Relaxed structures: Fm-3m Ag(100) on P-3m1 Mg3Sb2(10-11)

9 cells of Ag(100) on 2 of Mg3Sb2(10-11), with [011] along [2-1-1-3]; the film is strained by +2.7% and −2.8% in the plane and +0.3% along its normal. The learned potential PET-MAD placed the film on the substrate, for up to three pairs of terminations. DFT then relaxed up to 6 Å on each side of the interface, with the rest of the substrate held and the rest of the film rigid, and the same atoms of each slab alone.

The interface (Ag54Mg42Sb28), relaxed in r2SCAN+rVV10:
124
Lattice="2.2795 8.2143 0 -9.1181 0 0 0 0 48" pbc="T T F"
Mg -4.562 1.534 6.744
Mg -0.003 1.534 6.744
Sb -6.842 3.074 7.113
Sb -2.283 3.074 7.113
Mg -4.56 5.121 7.798
Mg -0.001 5.121 7.798
Sb -6.842 7.112 7.755
Sb -2.283 7.112 7.755
Mg -6.842 0.375 8.593
Mg -2.283 0.375 8.593
Mg -6.836 3.335 9.944
Mg -2.277 3.335 9.944
Sb -4.561 4.881 10.671
Sb -0.001 4.881 10.671
Mg -6.835 6.996 10.878
Mg -2.275 6.996 10.878
Sb -6.839 0.794 11.376
Sb -2.28 0.794 11.376
Mg -4.559 2.308 12.047
Mg 0 2.308 12.047
Mg -4.559 5.255 13.434
Mg 0 5.255 13.434
Sb -6.839 6.769 14.104
Sb -2.28 6.769 14.104
Mg -6.839 0.623 14.471
Mg -2.28 0.623 14.471
Sb -4.559 2.692 14.839
Sb 0 2.692 14.839
Mg -6.839 4.206 15.509
Mg -2.279 4.206 15.509
Mg -6.839 7.153 16.896
Mg -2.279 7.153 16.896
Sb -6.839 0.453 17.567
Sb -2.279 0.453 17.567
Mg -4.559 2.521 17.934
Mg 0 2.521 17.934
Sb -6.839 4.589 18.301
Sb -2.279 4.589 18.301
Mg -4.559 6.104 18.972
Mg 0 6.104 18.972
Mg -6.839 0.836 20.358
Mg -2.28 0.836 20.358
Sb -4.559 2.35 21.029
Sb 0 2.35 21.029
Mg -6.839 4.419 21.396
Mg -2.279 4.419 21.396
Sb -4.559 6.487 21.763
Sb 0 6.487 21.763
Mg -6.839 8.002 22.434
Mg -2.279 8.002 22.434
Mg -4.559 2.734 23.82
Mg 0 2.734 23.82
Sb -2.276 4.257 24.416
Sb -6.864 4.225 24.591
Mg -4.593 6.283 24.843
Mg 0.031 6.338 24.825
Sb -9.083 0.12 25.233
Sb -4.584 0.117 25.202
Mg -2.28 1.638 25.644
Mg -6.833 1.674 25.978
Mg -2.22 4.739 27.157
Mg -6.888 4.732 27.401
Sb -4.551 6.216 28.035
Mg -2.325 8.13 28.265
Sb -2.336 1.879 28.369
Sb -0.061 6.134 28.42
Mg -6.815 8.165 28.351
Sb -6.748 2.093 28.794
Mg -4.319 3.672 29.124
Mg -0.202 3.381 29.196
Ag -5.868 0.361 31.03
Ag -1.562 5.139 31.036
Ag -4.446 5.861 31.004
Ag -7.188 6.885 31.032
Ag -0.822 7.853 30.959
Ag -8.642 1.355 31.069
Ag -2.387 2.408 31.121
Ag -7.888 4.175 31.295
Ag -5.286 3.121 31.426
Ag -1.335 0.491 33.093
Ag -0.624 3.235 33.141
Ag -3.36 4.159 33.129
Ag -2.631 6.866 33.071
Ag -5.391 7.746 33.106
Ag -4.097 1.325 33.16
Ag -6.163 5.082 33.229
Ag 0.143 6.015 33.16
Ag -7.014 2.236 33.297
Ag -5.913 0.454 35.223
Ag -2.368 2.302 35.211
Ag -5.145 3.208 35.215
Ag -7.97 4.135 35.24
Ag -1.624 5.051 35.21
Ag -4.385 5.959 35.221
Ag -7.191 6.875 35.226
Ag -0.848 7.778 35.214
Ag 0.376 1.364 35.251
Ag -1.364 0.474 37.271
Ag -4.151 1.387 37.271
Ag -6.937 2.299 37.271
Ag -0.605 3.212 37.271
Ag -3.391 4.125 37.271
Ag -6.177 5.037 37.271
Ag 0.155 5.95 37.271
Ag -2.631 6.863 37.271
Ag -5.417 7.776 37.271
Ag -5.926 0.469 39.323
Ag -8.712 1.382 39.323
Ag -2.38 2.295 39.323
Ag -5.166 3.207 39.323
Ag -7.952 4.12 39.323
Ag -1.62 5.033 39.323
Ag -4.406 5.945 39.323
Ag -7.192 6.858 39.323
Ag -0.86 7.771 39.323
Ag -1.368 0.471 41.336
Ag -4.154 1.384 41.336
Ag -6.94 2.296 41.336
Ag -0.608 3.209 41.336
Ag -3.394 4.122 41.336
Ag -6.18 5.035 41.336
Ag 0.152 5.947 41.336
Ag -2.634 6.86 41.336
Ag -5.42 7.773 41.336

The strained slab of Fm-3m Ag(100) alone (Ag54), relaxed in r2SCAN+rVV10:
54
Lattice="2.2795 8.2143 0 -9.1181 0 0 0 0 24" pbc="T T F"
Ag -5.934 0.466 6.912
Ag -8.72 1.378 6.912
Ag -2.388 2.291 6.912
Ag -5.174 3.204 6.912
Ag -7.96 4.117 6.912
Ag -1.628 5.029 6.912
Ag -4.414 5.942 6.912
Ag -7.2 6.855 6.912
Ag -0.868 7.767 6.912
Ag -1.373 0.464 8.924
Ag -4.159 1.377 8.924
Ag -6.946 2.29 8.924
Ag -0.613 3.203 8.924
Ag -3.4 4.115 8.924
Ag -6.186 5.028 8.924
Ag 0.146 5.941 8.924
Ag -2.64 6.853 8.924
Ag -5.426 7.766 8.924
Ag -5.932 0.465 10.976
Ag -8.718 1.377 10.976
Ag -2.386 2.29 10.976
Ag -5.172 3.203 10.976
Ag -7.958 4.115 10.976
Ag -1.626 5.028 10.976
Ag -4.412 5.941 10.976
Ag -7.198 6.854 10.976
Ag -0.866 7.766 10.976
Ag -1.372 0.465 13.024
Ag -4.158 1.378 13.024
Ag -6.944 2.291 13.024
Ag -0.612 3.203 13.024
Ag -3.398 4.116 13.024
Ag -6.184 5.029 13.024
Ag 0.148 5.941 13.024
Ag -2.639 6.854 13.024
Ag -5.425 7.767 13.024
Ag -5.933 0.46 15.076
Ag -8.719 1.373 15.076
Ag -2.387 2.286 15.076
Ag -5.173 3.199 15.076
Ag -7.96 4.111 15.076
Ag -1.628 5.024 15.076
Ag -4.414 5.937 15.076
Ag -7.2 6.849 15.076
Ag -0.868 7.762 15.076
Ag -1.375 0.462 17.088
Ag -4.162 1.375 17.088
Ag -6.948 2.288 17.088
Ag -0.616 3.2 17.088
Ag -3.402 4.113 17.088
Ag -6.188 5.026 17.088
Ag 0.144 5.938 17.088
Ag -2.642 6.851 17.088
Ag -5.428 7.764 17.088
